Relaxed crystal structures

Y5Zr3N8 (R-3m), relaxed in r2SCAN+rVV10:
{"group": "R-3m", "cell": {"a": 6.704, "c": 16.518}, "sites": [["Y", "3a", 0, 0, 0], ["Y", "3b", 0, 0, 0.5], ["Y", "9d", 0.5, 0, 0.5], ["Zr", "9e", 0.5, 0, 0], ["N", "6c", 0, 0, 0.2561], ["N", "18h", 0.1619, 0.8381, 0.5881]]}

KB4N4 (R-3m), relaxed in r2SCAN+rVV10:
{"group": "R-3m", "cell": {"a": 4.997, "c": 44.726}, "sites": [["K", "3a", 0, 0, 0], ["K", "3b", 0, 0, 0.5], ["B", "6c", 0, 0, 0.4155], ["B", "18h", 0.8331, 0.1669, 0.0827], ["N", "6c", 0, 0, 0.2506], ["N", "18h", 0.1667, 0.8333, 0.0825]]}

Th2N2ClF (R-3m), relaxed in r2SCAN+rVV10:
{"group": "R-3m", "cell": {"a": 3.99, "c": 49.078}, "sites": [["Th", "6c", 0, 0, 0.3629], ["Th", "6c", 0, 0, 0.1367], ["N", "6c", 0, 0, 0.3156], ["N", "6c", 0, 0, 0.185], ["F", "6c", 0, 0, 0.0534], ["Cl", "6c", 0, 0, 0.4325]]}

ThNCl (R-3m), relaxed in r2SCAN+rVV10:
{"group": "R-3m", "cell": {"a": 4.013, "c": 28.401}, "sites": [["Th", "6c", 0, 0, 0.2182], ["N", "6c", 0, 0, 0.1351], ["Cl", "6c", 0, 0, 0.3835]]}

Th3N3BrF2 (R-3m), relaxed in r2SCAN+rVV10:
{"group": "R-3m", "cell": {"a": 3.993, "c": 72.028}, "sites": [["Th", "6c", 0, 0, 0.3132], ["Th", "6c", 0, 0, 0.4327], ["Th", "6c", 0, 0, 0.1402], ["N", "6c", 0, 0, 0.3453], ["N", "6c", 0, 0, 0.1072], ["N", "6c", 0, 0, 0.4657], ["F", "6c", 0, 0, 0.0362], ["F", "6c", 0, 0, 0.1763], ["Br", "6c", 0, 0, 0.2626]]}

Ca2Th5N6Cl2F4 (R-3m), relaxed in r2SCAN+rVV10:
{"group": "R-3m", "cell": {"a": 3.895, "c": 75.918}, "sites": [["Th", "3a", 0, 0, 0], ["Th", "6c", 0, 0, 0.373], ["Th", "6c", 0, 0, 0.0793], ["Ca", "6c", 0, 0, 0.1868], ["N", "6c", 0, 0, 0.3178], ["N", "6c", 0, 0, 0.0473], ["N", "6c", 0, 0, 0.4049], ["Cl", "6c", 0, 0, 0.229], ["F", "6c", 0, 0, 0.4698], ["F", "6c", 0, 0, 0.1566]]}

ThNF (R-3m), relaxed in r2SCAN+rVV10:
{"group": "R-3m", "cell": {"a": 3.985, "c": 81.114}, "sites": [["Th", "6c", 0, 0, 0.3569], ["Th", "6c", 0, 0, 0.0597], ["Th", "6c", 0, 0, 0.4403], ["Th", "6c", 0, 0, 0.1903], ["N", "6c", 0, 0, 0.0305], ["N", "6c", 0, 0, 0.3861], ["N", "6c", 0, 0, 0.2191], ["N", "6c", 0, 0, 0.4692], ["F", "6c", 0, 0, 0.3248], ["F", "6c", 0, 0, 0.2589], ["F", "6c", 0, 0, 0.0926], ["F", "6c", 0, 0, 0.158]]}

Y7N6F2 (R-3m), relaxed in r2SCAN+rVV10:
{"group": "R-3m", "cell": {"a": 3.478, "c": 61.51}, "sites": [["Y", "3a", 0, 0, 0], ["Y", "6c", 0, 0, 0.3785], ["Y", "6c", 0, 0, 0.2432], ["Y", "6c", 0, 0, 0.1353], ["N", "6c", 0, 0, 0.3103], ["N", "6c", 0, 0, 0.0692], ["N", "6c", 0, 0, 0.4494], ["F", "6c", 0, 0, 0.179]]}

Y5Zr2N6F2 (R-3m), relaxed in r2SCAN+rVV10:
{"group": "R-3m", "cell": {"a": 3.394, "c": 61.129}, "sites": [["Y", "3a", 0, 0, 0], ["Zr", "6c", 0, 0, 0.3778], ["Y", "6c", 0, 0, 0.2456], ["Y", "6c", 0, 0, 0.1331], ["N", "6c", 0, 0, 0.3098], ["N", "6c", 0, 0, 0.0646], ["N", "6c", 0, 0, 0.4466], ["F", "6c", 0, 0, 0.1803]]}

Y5Zr2N6F2 (R-3m), relaxed in r2SCAN:
{"group": "R-3m", "cell": {"a": 3.398, "c": 61.769}, "sites": [["Y", "3a", 0, 0, 0], ["Zr", "6c", 0, 0, 0.3774], ["Y", "6c", 0, 0, 0.2462], ["Y", "6c", 0, 0, 0.1321], ["N", "6c", 0, 0, 0.3099], ["N", "6c", 0, 0, 0.0641], ["N", "6c", 0, 0, 0.4457], ["F", "6c", 0, 0, 0.1813]]}

Y5Zr4N8F2 (R-3m), relaxed in r2SCAN+rVV10:
{"group": "R-3m", "cell": {"a": 3.342, "c": 77.792}, "sites": [["Y", "3a", 0, 0, 0], ["Y", "6c", 0, 0, 0.4036], ["Y", "6c", 0, 0, 0.1943], ["Zr", "6c", 0, 0, 0.2983], ["Zr", "6c", 0, 0, 0.1052], ["N", "6c", 0, 0, 0.3522], ["N", "6c", 0, 0, 0.0513], ["N", "6c", 0, 0, 0.2445], ["N", "6c", 0, 0, 0.4555], ["F", "6c", 0, 0, 0.1552]]}

Y6Zr3N8F2 (R-3m), relaxed in r2SCAN+rVV10:
{"group": "R-3m", "cell": {"a": 3.375, "c": 77.798}, "sites": [["Zr", "3a", 0, 0, 0], ["Zr", "6c", 0, 0, 0.4032], ["Y", "6c", 0, 0, 0.2985], ["Y", "6c", 0, 0, 0.1041], ["Y", "6c", 0, 0, 0.1936], ["N", "6c", 0, 0, 0.3495], ["N", "6c", 0, 0, 0.0535], ["N", "6c", 0, 0, 0.2476], ["N", "6c", 0, 0, 0.4574], ["F", "6c", 0, 0, 0.1556]]}

Y6Zr3N8F2 (R-3m), relaxed in LDA:
{"group": "R-3m", "cell": {"a": 3.331, "c": 76.857}, "sites": [["Zr", "3a", 0, 0, 0], ["Zr", "6c", 0, 0, 0.4032], ["Y", "6c", 0, 0, 0.2985], ["Y", "6c", 0, 0, 0.1042], ["Y", "6c", 0, 0, 0.1935], ["N", "6c", 0, 0, 0.3495], ["N", "6c", 0, 0, 0.0535], ["N", "6c", 0, 0, 0.2476], ["N", "6c", 0, 0, 0.4573], ["F", "6c", 0, 0, 0.1556]]}

Y6Zr3N8F2 (P-1), relaxed in r2SCAN+rVV10:
{"group": "P-1", "cell": {"a": 5.824, "b": 5.823, "c": 8.921, "alpha": 73.98, "beta": 76.82, "gamma": 99.92}, "sites": [["Zr", "1g", 0, 0.5, 0.5], ["Zr", "2i", 0.5883, 0.8033, 0.4007], ["Y", "2i", 0.3236, 0.7443, 0.1188], ["Y", "2i", 0.7431, 0.4137, 0.2178], ["Y", "2i", 0.1682, 0.1067, 0.3118], ["F", "2i", 0.1371, 0.3858, 0.0706], ["N", "2i", 0.5395, 0.0693, 0.1647], ["N", "2i", -0.0436, 0.7514, 0.272], ["N", "2i", 0.3785, 0.4689, 0.3552], ["N", "2i", 0.7834, 0.1579, 0.452]]}

Y6Zr3N8F2 (R-3m), relaxed in r2SCAN+rVV10:
{"group": "R-3m", "cell": {"a": 3.366, "c": 79.319}, "sites": [["Zr", "3a", 0, 0, 0], ["Zr", "6c", 0, 0, 0.2647], ["Y", "6c", 0, 0, 0.3675], ["Y", "6c", 0, 0, 0.1023], ["Y", "6c", 0, 0, 0.4707], ["N", "6c", 0, 0, 0.3174], ["N", "6c", 0, 0, 0.0526], ["N", "6c", 0, 0, 0.4176], ["N", "6c", 0, 0, 0.2115], ["F", "6c", 0, 0, 0.1532]]}
